Relaxed structures: Pm-3m ScPd3(100) on Fm-3m PbSe(100)

5 cells of ScPd3(100) on 4 of PbSe(100), with [02-1] along [011]; the film is strained by −2.0% and −2.0% in the plane and +2.3% along its normal. The learned potential PET-MAD placed the film on the substrate, for up to three pairs of terminations. DFT then relaxed up to 6 Å on each side of the interface, with the rest of the substrate held and the rest of the film rigid, and the same atoms of each slab alone.

The interface (32 Pb, 45 Pd, 15 Sc and 32 Se atoms), relaxed in r2SCAN+rVV10:
124
Lattice="8.6904 0 0 0 8.6904 0 0 0 48" pbc="T T F"
Pb 2.167 2.171 7.045
Pb 6.513 2.171 7.045
Se 4.343 4.338 7.025
Se 8.688 4.338 7.025
Pb 2.167 6.516 7.045
Pb 6.513 6.516 7.045
Se 4.343 8.683 7.025
Se 8.688 8.683 7.025
Pb 4.342 0 9.922
Pb 8.687 0 9.922
Se 2.168 2.169 9.93
Se 6.513 2.169 9.93
Pb 4.342 4.345 9.922
Pb 8.687 4.345 9.922
Se 2.168 6.514 9.93
Se 6.513 6.514 9.93
Se 0 0 13.131
Se 4.345 0 13.131
Pb 2.173 2.173 13.131
Pb 6.518 2.173 13.131
Se 0 4.345 13.131
Se 4.345 4.345 13.131
Pb 2.173 6.518 13.131
Pb 6.518 6.518 13.131
Pb 0 0 16.204
Pb 4.345 0 16.204
Se 2.173 2.173 16.204
Se 6.518 2.173 16.204
Pb 0 4.345 16.204
Pb 4.345 4.345 16.204
Se 2.173 6.518 16.204
Se 6.518 6.518 16.204
Se 0 0 19.276
Se 4.345 0 19.276
Pb 2.173 2.173 19.276
Pb 6.518 2.173 19.276
Se 0 4.345 19.276
Se 4.345 4.345 19.276
Pb 2.173 6.518 19.276
Pb 6.518 6.518 19.276
Pb 0 0 22.349
Pb 4.345 0 22.349
Se 2.173 2.173 22.349
Se 6.518 2.173 22.349
Pb 0 4.345 22.349
Pb 4.345 4.345 22.349
Se 2.173 6.518 22.349
Se 6.518 6.518 22.349
Se 0.029 0.036 25.282
Pb 2.08 2.171 25.291
Pb 6.415 2.206 25.333
Se 0.048 4.341 25.337
Se 4.384 4.362 25.29
Pb 6.401 6.514 25.31
Pb 2.065 6.566 25.339
Se 4.378 8.684 25.326
Pb 2.552 4.314 28.309
Pb 6.957 8.18 28.31
Pb 2.825 0.653 28.422
Pb 7.243 4.693 28.353
Se 0.857 6.966 28.592
Se 5.129 2.63 28.683
Se 0.138 2.028 29.043
Se 4.511 6.357 29.022
Pd 1.043 0.062 30.802
Pd 4.316 1.712 30.871
Pd 7.922 3.633 30.912
Pd 6.25 7.019 30.872
Sc 7.025 1.023 31.043
Sc 5.252 4.357 30.98
Pd 2.713 5.229 30.952
Sc 0.139 6.168 31.031
Sc 3.617 7.819 31.136
Sc 1.799 2.678 31.154
Pd 5.321 0.065 32.938
Pd 6.163 2.675 32.914
Pd 7.049 5.269 32.914
Pd 1.832 7.03 32.943
Pd 7.92 7.898 32.869
Pd 2.696 0.923 32.963
Pd 0.078 1.796 32.954
Pd 3.588 3.535 32.971
Pd 0.972 4.424 32.971
Pd 4.468 6.131 32.971
Pd 0.953 0.059 34.962
Sc 7.049 0.931 35.021
Pd 4.448 1.801 34.962
Sc 1.836 2.668 35.03
Pd 7.916 3.54 34.954
Sc 5.324 4.413 35.033
Pd 2.707 5.285 34.971
Sc 0.09 6.151 35.016
Pd 6.203 7.017 34.953
Sc 3.577 7.888 35.024
Pd 5.313 0.064 36.98
Pd 2.706 0.934 36.98
Pd 0.099 1.802 36.98
Pd 6.183 2.672 36.98
Pd 3.575 3.54 36.98
Pd 0.968 4.41 36.98
Pd 7.051 5.278 36.98
Pd 4.444 6.148 36.98
Pd 1.837 7.016 36.98
Pd 7.921 7.886 36.98
Pd 0.968 0.065 38.982
Pd 4.444 1.803 38.982
Pd 7.92 3.542 38.982
Pd 2.706 5.279 38.982
Pd 6.182 7.018 38.982
Sc 7.052 0.932 39.05
Sc 1.837 2.67 39.05
Sc 5.314 4.408 39.05
Sc 0.099 6.146 39.05
Sc 3.576 7.884 39.05
Pd 5.311 0.063 40.963
Pd 2.706 0.932 40.964
Pd 0.097 1.801 40.963
Pd 6.182 2.67 40.964
Pd 3.573 3.539 40.963
Pd 0.968 4.408 40.964
Pd 7.05 5.277 40.963
Pd 4.444 6.146 40.964
Pd 1.835 7.015 40.963
Pd 7.92 7.884 40.964

The strained slab of Pm-3m ScPd3(100) alone (45 Pd and 15 Sc atoms), relaxed in r2SCAN+rVV10:
60
Lattice="8.6904 0 0 0 8.6904 0 0 0 23.04" pbc="T T F"
Pd 0.979 0.105 6.506
Pd 4.455 1.843 6.506
Pd 7.931 3.581 6.506
Pd 2.717 5.32 6.506
Pd 6.193 7.058 6.506
Sc 7.062 0.974 6.606
Sc 1.848 2.712 6.606
Sc 5.324 4.45 6.606
Sc 0.11 6.189 6.606
Sc 3.586 7.927 6.606
Pd 5.324 0.105 8.491
Pd 2.717 0.974 8.491
Pd 0.11 1.843 8.491
Pd 6.193 2.712 8.491
Pd 3.586 3.581 8.491
Pd 0.979 4.45 8.491
Pd 7.062 5.319 8.491
Pd 4.455 6.189 8.491
Pd 1.848 7.058 8.491
Pd 7.931 7.927 8.491
Pd 0.979 0.105 10.52
Pd 4.455 1.843 10.52
Pd 7.931 3.582 10.52
Pd 2.717 5.32 10.52
Pd 6.193 7.058 10.52
Sc 7.062 0.974 10.569
Sc 1.848 2.712 10.569
Sc 5.324 4.45 10.569
Sc 0.11 6.189 10.569
Sc 3.586 7.927 10.569
Pd 5.324 0.105 12.54
Pd 2.717 0.975 12.54
Pd 0.109 1.843 12.54
Pd 6.193 2.713 12.54
Pd 3.586 3.581 12.54
Pd 0.979 4.451 12.54
Pd 7.062 5.319 12.54
Pd 4.455 6.189 12.54
Pd 1.847 7.057 12.54
Pd 7.931 7.927 12.54
Pd 0.978 0.106 14.542
Pd 4.455 1.845 14.542
Pd 7.931 3.583 14.542
Pd 2.716 5.321 14.542
Pd 6.193 7.059 14.542
Sc 7.062 0.973 14.61
Sc 1.848 2.711 14.61
Sc 5.324 4.449 14.61
Sc 0.11 6.187 14.61
Sc 3.586 7.925 14.61
Pd 5.322 0.104 16.524
Pd 2.717 0.973 16.524
Pd 0.108 1.842 16.524
Pd 6.193 2.711 16.524
Pd 3.584 3.58 16.524
Pd 0.979 4.449 16.524
Pd 7.06 5.318 16.524
Pd 4.455 6.188 16.524
Pd 1.846 7.056 16.524
Pd 7.931 7.926 16.524

The interface (32 Pb, 45 Pd, 15 Sc and 32 Se atoms), relaxed in r2SCAN+rVV10:
124
Lattice="8.6904 0 0 0 8.6904 0 0 0 48" pbc="T T F"
Pb 2.167 2.171 7.001
Pb 6.513 2.171 7.001
Se 4.343 4.338 6.98
Se 8.688 4.338 6.98
Pb 2.167 6.516 7.001
Pb 6.513 6.516 7.001
Se 4.343 8.683 6.98
Se 8.688 8.683 6.98
Pb 4.342 0 9.878
Pb 8.687 0 9.878
Se 2.168 2.169 9.885
Se 6.513 2.169 9.885
Pb 4.342 4.345 9.878
Pb 8.687 4.345 9.878
Se 2.168 6.514 9.885
Se 6.513 6.514 9.885
Se 0 0 13.087
Se 4.345 0 13.087
Pb 2.173 2.173 13.087
Pb 6.518 2.173 13.087
Se 0 4.345 13.087
Se 4.345 4.345 13.087
Pb 2.173 6.518 13.087
Pb 6.518 6.518 13.087
Pb 0 0 16.159
Pb 4.345 0 16.159
Se 2.173 2.173 16.159
Se 6.518 2.173 16.159
Pb 0 4.345 16.159
Pb 4.345 4.345 16.159
Se 2.173 6.518 16.159
Se 6.518 6.518 16.159
Se 0 0 19.232
Se 4.345 0 19.232
Pb 2.173 2.173 19.232
Pb 6.518 2.173 19.232
Se 0 4.345 19.232
Se 4.345 4.345 19.232
Pb 2.173 6.518 19.232
Pb 6.518 6.518 19.232
Pb 0 0 22.305
Pb 4.345 0 22.305
Se 2.173 2.173 22.305
Se 6.518 2.173 22.305
Pb 0 4.345 22.305
Pb 4.345 4.345 22.305
Se 2.173 6.518 22.305
Se 6.518 6.518 22.305
Pb 2.169 2.166 25.239
Se 0.001 0.003 25.293
Pb 6.516 2.165 25.336
Se 0.005 4.336 25.292
Se 4.341 4.332 25.295
Pb 2.17 6.51 25.336
Pb 6.515 6.51 25.324
Se 4.335 8.687 25.293
Se 6.514 2.159 28.382
Se 2.167 6.504 28.384
Pb 4.441 4.349 28.51
Pb 8.662 4.431 28.512
Pb 4.368 8.57 28.505
Pb 8.578 8.643 28.51
Se 6.511 6.494 28.57
Se 2.167 2.143 29.315
Pd 6.515 2.136 30.909
Pd 2.168 6.486 30.909
Pd 3.063 0.388 30.97
Pd 0.418 1.245 30.973
Pd 3.921 3.032 30.97
Pd 1.274 3.892 30.971
Pd 7.327 4.747 30.987
Pd 4.776 5.665 30.989
Pd 8.25 7.299 30.983
Pd 5.697 8.215 30.98
Sc 4.799 1.247 32.942
Sc 8.227 3.028 32.942
Sc 3.058 4.768 32.945
Sc 1.278 8.197 32.943
Pd 7.395 0.424 32.967
Pd 2.169 2.139 32.984
Pd 5.629 3.851 32.97
Pd 0.455 5.601 32.968
Sc 6.514 6.484 32.985
Pd 3.882 7.367 32.969
Pd 3.037 0.403 34.983
Pd 0.433 1.269 34.982
Pd 6.513 2.138 34.987
Pd 3.903 3.007 34.983
Pd 1.298 3.873 34.983
Pd 7.38 4.746 34.974
Pd 4.776 5.617 34.975
Pd 2.168 6.483 34.988
Pd 8.25 7.351 34.974
Pd 5.646 8.22 34.975
Pd 7.381 0.401 36.991
Sc 4.776 1.267 36.971
Pd 2.167 2.139 36.991
Sc 8.252 3.006 36.971
Pd 5.643 3.877 36.991
Sc 3.038 4.744 36.971
Pd 0.429 5.615 36.991
Sc 6.514 6.482 36.971
Pd 3.905 7.354 36.991
Sc 1.3 8.22 36.971
Pd 3.037 0.4 39.021
Pd 0.43 1.268 39.021
Pd 6.513 2.138 39.021
Pd 3.906 3.006 39.021
Pd 1.299 3.876 39.021
Pd 7.383 4.745 39.021
Pd 4.775 5.614 39.021
Pd 2.168 6.483 39.021
Pd 8.251 7.352 39.021
Pd 5.644 8.221 39.021
Pd 7.38 0.398 40.977
Sc 4.776 1.267 41.013
Pd 2.165 2.136 40.977
Sc 8.252 3.005 41.013
Pd 5.642 3.874 40.977
Sc 3.038 4.743 41.013
Pd 0.427 5.612 40.977
Sc 6.514 6.481 41.013
Pd 3.904 7.35 40.977
Sc 1.3 8.219 41.013

The strained slab of Pm-3m ScPd3(100) alone (45 Pd and 15 Sc atoms), relaxed in r2SCAN+rVV10:
60
Lattice="8.6904 0 0 0 8.6904 0 0 0 23.04" pbc="T T F"
Pd 3.037 0.4 6.493
Pd 0.429 1.269 6.493
Pd 6.513 2.138 6.493
Pd 3.906 3.007 6.493
Pd 1.299 3.876 6.493
Pd 7.382 4.745 6.493
Pd 4.775 5.614 6.493
Pd 2.167 6.484 6.493
Pd 8.251 7.353 6.493
Pd 5.644 8.222 6.493
Sc 4.775 1.269 8.444
Sc 8.251 3.007 8.444
Sc 3.037 4.745 8.444
Sc 6.513 6.483 8.444
Sc 1.299 8.221 8.444
Pd 7.382 0.4 8.47
Pd 2.168 2.138 8.47
Pd 5.644 3.876 8.47
Pd 0.429 5.614 8.47
Pd 3.906 7.352 8.47
Pd 3.037 0.4 10.49
Pd 0.429 1.269 10.49
Pd 6.513 2.139 10.49
Pd 3.906 3.007 10.49
Pd 1.299 3.877 10.49
Pd 7.382 4.745 10.49
Pd 4.775 5.615 10.49
Pd 2.167 6.483 10.49
Pd 8.251 7.353 10.49
Pd 5.644 8.221 10.49
Pd 7.381 0.402 12.502
Sc 4.776 1.268 12.482
Pd 2.167 2.14 12.502
Sc 8.252 3.006 12.482
Pd 5.643 3.878 12.502
Sc 3.038 4.744 12.482
Pd 0.429 5.616 12.502
Sc 6.514 6.482 12.482
Pd 3.905 7.354 12.502
Sc 1.3 8.22 12.482
Pd 3.037 0.4 14.532
Pd 0.43 1.269 14.532
Pd 6.513 2.139 14.532
Pd 3.906 3.007 14.532
Pd 1.299 3.877 14.532
Pd 7.383 4.745 14.532
Pd 4.775 5.615 14.532
Pd 2.168 6.483 14.532
Pd 8.251 7.353 14.532
Pd 5.644 8.221 14.532
Pd 7.38 0.398 16.488
Sc 4.776 1.267 16.524
Pd 2.165 2.136 16.488
Sc 8.252 3.005 16.524
Pd 5.642 3.875 16.488
Sc 3.038 4.743 16.524
Pd 0.427 5.613 16.488
Sc 6.514 6.481 16.524
Pd 3.904 7.351 16.488
Sc 1.3 8.219 16.524
